Relaxed structures: Pna21 BiInO3(010) on Fd-3m C(110)

1 cell of BiInO3(010) on 6 of C(110), with [100] along [1-1-1]; the film is strained by +4.7% and +3.2% in the plane and −3.0% along its normal. The learned potential PET-MAD placed the film on the substrate, for up to three pairs of terminations. DFT then relaxed up to 6 Å on each side of the interface, with the rest of the substrate held and the rest of the film rigid, and the same atoms of each slab alone.

The interface (14 Bi, 132 C, 12 H, 14 In and 42 O atoms), relaxed in r2SCAN+rVV10:
214
Lattice="5.0329 3.5588 0 -5.0329 7.1176 0 0 0 46.08" pbc="T T F"
H -0.001 1.197 6.686
H -1.259 3.25 6.686
H 1.258 3.25 6.686
H 3.774 3.25 6.686
H -2.518 4.755 6.686
H -0.001 4.755 6.686
H 2.515 4.755 6.686
H -3.775 6.809 6.686
H -1.259 6.809 6.686
H 1.258 6.809 6.686
H -2.518 8.314 6.686
H -0.001 8.314 6.686
C 0 1.797 7.597
C 2.516 1.797 7.597
C -1.258 2.65 7.598
C 1.258 2.65 7.598
C -2.517 5.356 7.597
C 0 5.356 7.597
C 2.516 5.356 7.597
C -3.775 6.209 7.598
C -1.258 6.209 7.598
C 1.258 6.209 7.598
C 0 8.915 7.597
C -1.258 9.768 7.598
C 0 0.886 8.826
C -1.259 3.561 8.826
C 1.258 3.561 8.826
C 3.774 3.561 8.826
C -2.517 4.444 8.826
C 0 4.444 8.826
C 2.516 4.444 8.826
C -3.775 7.12 8.826
C -1.259 7.12 8.826
C 1.258 7.12 8.826
C -2.517 8.003 8.826
C 0 8.003 8.826
C 0 1.778 10.082
C -1.259 2.669 10.082
C 1.258 2.669 10.082
C 3.774 2.669 10.082
C -2.516 5.337 10.082
C 0 5.337 10.082
C 2.517 5.337 10.082
C -3.775 6.227 10.082
C -1.259 6.228 10.082
C 1.258 6.228 10.082
C -2.516 8.896 10.082
C 0 8.896 10.082
C 0 0.89 11.336
C -1.258 3.559 11.336
C 1.258 3.559 11.336
C 3.775 3.559 11.336
C -2.517 4.449 11.336
C 0 4.449 11.336
C 2.517 4.448 11.336
C -3.775 7.118 11.336
C -1.258 7.118 11.336
C 1.258 7.118 11.336
C -2.517 8.007 11.336
C 0 8.007 11.336
C 0 1.779 12.594
C 2.516 1.779 12.594
C -1.258 2.669 12.594
C 1.258 2.669 12.594
C 3.775 2.669 12.594
C -2.517 5.338 12.594
C 0 5.338 12.594
C 2.517 5.338 12.594
C -3.775 6.228 12.594
C -1.258 6.228 12.594
C 1.258 6.228 12.594
C 0 8.897 12.594
C 0 0.89 13.853
C -1.258 3.559 13.853
C 1.258 3.559 13.853
C 3.775 3.559 13.853
C -2.517 4.449 13.853
C 0 4.449 13.853
C 2.517 4.448 13.853
C -3.775 7.118 13.853
C -1.258 7.118 13.853
C 1.258 7.118 13.853
C -2.517 8.007 13.853
C 0 8.007 13.853
C 0 1.779 15.111
C 2.516 1.779 15.111
C -1.258 2.669 15.111
C 1.258 2.669 15.111
C 3.775 2.669 15.111
C -2.517 5.338 15.111
C 0 5.338 15.111
C 2.517 5.338 15.111
C -3.775 6.228 15.111
C -1.258 6.228 15.111
C 1.258 6.228 15.111
C 0 8.897 15.111
C 0 0.89 16.369
C -1.258 3.559 16.369
C 1.258 3.559 16.369
C 3.775 3.559 16.369
C -2.517 4.449 16.369
C 0 4.449 16.369
C 2.517 4.448 16.369
C -3.775 7.118 16.369
C -1.258 7.118 16.369
C 1.258 7.118 16.369
C -2.517 8.007 16.369
C 0 8.007 16.369
C 0.004 1.775 17.608
C -1.266 2.657 17.638
C 1.258 2.657 17.625
C 3.771 2.666 17.605
C -2.508 5.347 17.645
C -0.003 5.348 17.619
C 2.504 5.344 17.624
C -3.765 6.232 17.631
C -1.256 6.237 17.629
C 1.256 6.24 17.628
C -2.513 8.895 17.637
C 0.001 8.909 17.624
C 0.008 0.862 18.859
C 1.25 3.519 18.88
C -1.275 3.553 18.915
C 3.785 3.556 18.866
C -0.004 4.37 18.907
C 2.499 4.385 18.908
C -2.516 4.452 18.933
C -3.765 7.121 18.907
C -1.251 7.17 18.906
C 1.257 7.178 18.896
C -2.516 8.014 18.919
C 0 8.041 18.884
C 0.001 5.442 19.892
C 2.481 5.433 19.947
C -0.034 1.759 20.022
C 1.237 6.156 20.03
C -1.223 9.765 20.025
C -1.281 2.524 20.144
C -3.765 6.244 20.15
C -1.199 6.17 20.056
C 2.565 1.85 20.23
C 1.186 2.64 20.193
C -2.496 5.396 20.21
C 0.018 8.97 20.155
O 1.019 3.486 21.281
O -2.539 4.79 21.497
O -2.282 8.405 21.486
Bi 0.059 7.422 21.897
In -3.785 7.17 22.245
In -1.072 3.392 22.25
Bi 2.956 3.84 22.522
O -0.166 1.467 23.059
O 2.226 5.807 23.145
O 0.103 9.214 23.314
O -2.462 7.236 23.978
O -0.276 4.083 24.07
O 2.44 3.219 24.51
Bi -2.984 5.375 25.009
In 1.276 5.359 24.992
In -1.223 8.718 24.951
Bi 0.245 2.212 25.104
O 0.268 7.15 25.578
O 0.422 9.996 25.925
O 3.182 5.839 26.043
O 0.651 4.06 26.674
O -2.08 8.27 26.837
O -2.203 5.409 27.135
In -1.238 3.559 27.701
Bi 2.726 4.018 27.735
Bi -0.476 7.085 27.713
In -3.765 7.104 27.753
O -0.164 1.508 28.324
O 2.13 5.913 28.61
O 0.17 9.046 28.771
O -2.34 7.265 29.396
O -0.386 4.132 29.568
O 2.355 3.289 29.85
Bi 0.208 2.238 30.444
In -1.248 8.883 30.421
Bi -2.993 5.305 30.468
In 1.278 5.338 30.477
O 0.321 7.194 31.042
O 0.434 10.055 31.336
O 3.168 5.844 31.499
O 0.651 4.06 32.124
O -2.08 8.27 32.287
O -2.203 5.409 32.585
In -1.238 3.559 33.151
Bi 2.726 4.018 33.186
In -3.765 7.104 33.203
Bi -0.476 7.085 33.163
O -0.164 1.508 33.774
O 2.13 5.913 34.061
O 0.17 9.046 34.222
O -2.283 7.323 34.843
O -0.378 4.133 35.033
O 2.357 3.249 35.271
Bi -2.922 5.328 35.812
Bi 0.301 2.179 35.854
In 1.249 5.385 35.934
In -1.196 8.929 35.935
O -4.517 6.632 36.558
O 0.452 7.327 36.639
O 3.168 5.695 36.894
O 0.754 4.289 37.665
O -2.089 5.559 37.81
O -1.939 8.399 37.898
In -1.116 3.752 38.352
In -3.647 7.223 38.419
O -0.039 1.662 38.763
Bi 2.946 4.464 38.763
Bi -0.083 7.44 38.776
O 2.417 6.385 39.435
O 0.446 9.295 39.457

The strained slab of Pna21 BiInO3(010) alone (14 Bi, 14 In and 42 O atoms), relaxed in r2SCAN+rVV10:
70
Lattice="5.0329 3.5588 0 -5.0329 7.1176 0 0 0 32" pbc="T T F"
O -2.54 4.252 6.874
O 2.129 1.514 7.046
O 0.712 4.367 7.316
Bi 0.707 7.114 7.589
Bi 2.545 3.444 7.691
In -1.028 3.508 8.06
In -3.811 7.341 8.283
O -0.342 1.586 8.773
O 0.324 9.044 8.778
O 1.988 6.376 9.06
O -2.289 7.163 9.708
O 2.362 3.115 9.855
O -0.429 4.151 9.998
In -1.179 8.771 10.582
Bi -2.906 5.264 10.742
In 1.24 5.336 10.703
Bi 0.193 2.215 10.818
O 0.298 7.197 11.324
O 0.428 10.023 11.531
O 3.157 5.788 11.758
O 0.669 4.06 12.375
O -2.061 8.269 12.537
O -2.184 5.409 12.835
In -1.22 3.558 13.401
Bi 2.744 4.017 13.436
Bi -0.457 7.084 13.413
In -3.747 7.103 13.454
O -0.146 1.508 14.024
O 2.148 5.912 14.311
O 0.189 9.045 14.472
O -2.321 7.264 15.097
O -0.367 4.131 15.268
O 2.373 3.288 15.551
Bi 0.226 2.237 16.145
In -1.23 8.882 16.122
Bi -2.974 5.304 16.168
In 1.296 5.338 16.178
O 0.34 7.193 16.743
O -4.58 6.495 17.037
O 3.187 5.843 17.2
O 0.669 4.06 17.825
O -2.061 8.269 17.988
O -2.184 5.409 18.286
In -1.22 3.558 18.852
Bi 2.744 4.017 18.887
In -3.747 7.103 18.904
Bi -0.457 7.084 18.864
O -0.146 1.508 19.475
O 2.148 5.912 19.761
O 0.189 9.045 19.922
O -2.264 7.322 20.544
O -0.359 4.132 20.734
O 2.376 3.248 20.971
Bi -2.903 5.327 21.512
Bi 0.32 2.178 21.555
In 1.268 5.384 21.634
In -1.177 8.928 21.636
O -4.499 6.632 22.258
O 0.471 7.327 22.339
O 3.187 5.694 22.594
O 0.773 4.288 23.366
O -2.071 5.558 23.51
O -1.92 8.398 23.599
In -1.097 3.751 24.052
In -3.628 7.222 24.119
O -0.02 1.662 24.464
Bi 2.964 4.463 24.463
Bi -0.065 7.439 24.477
O 2.435 6.384 25.136
O 0.464 9.294 25.158
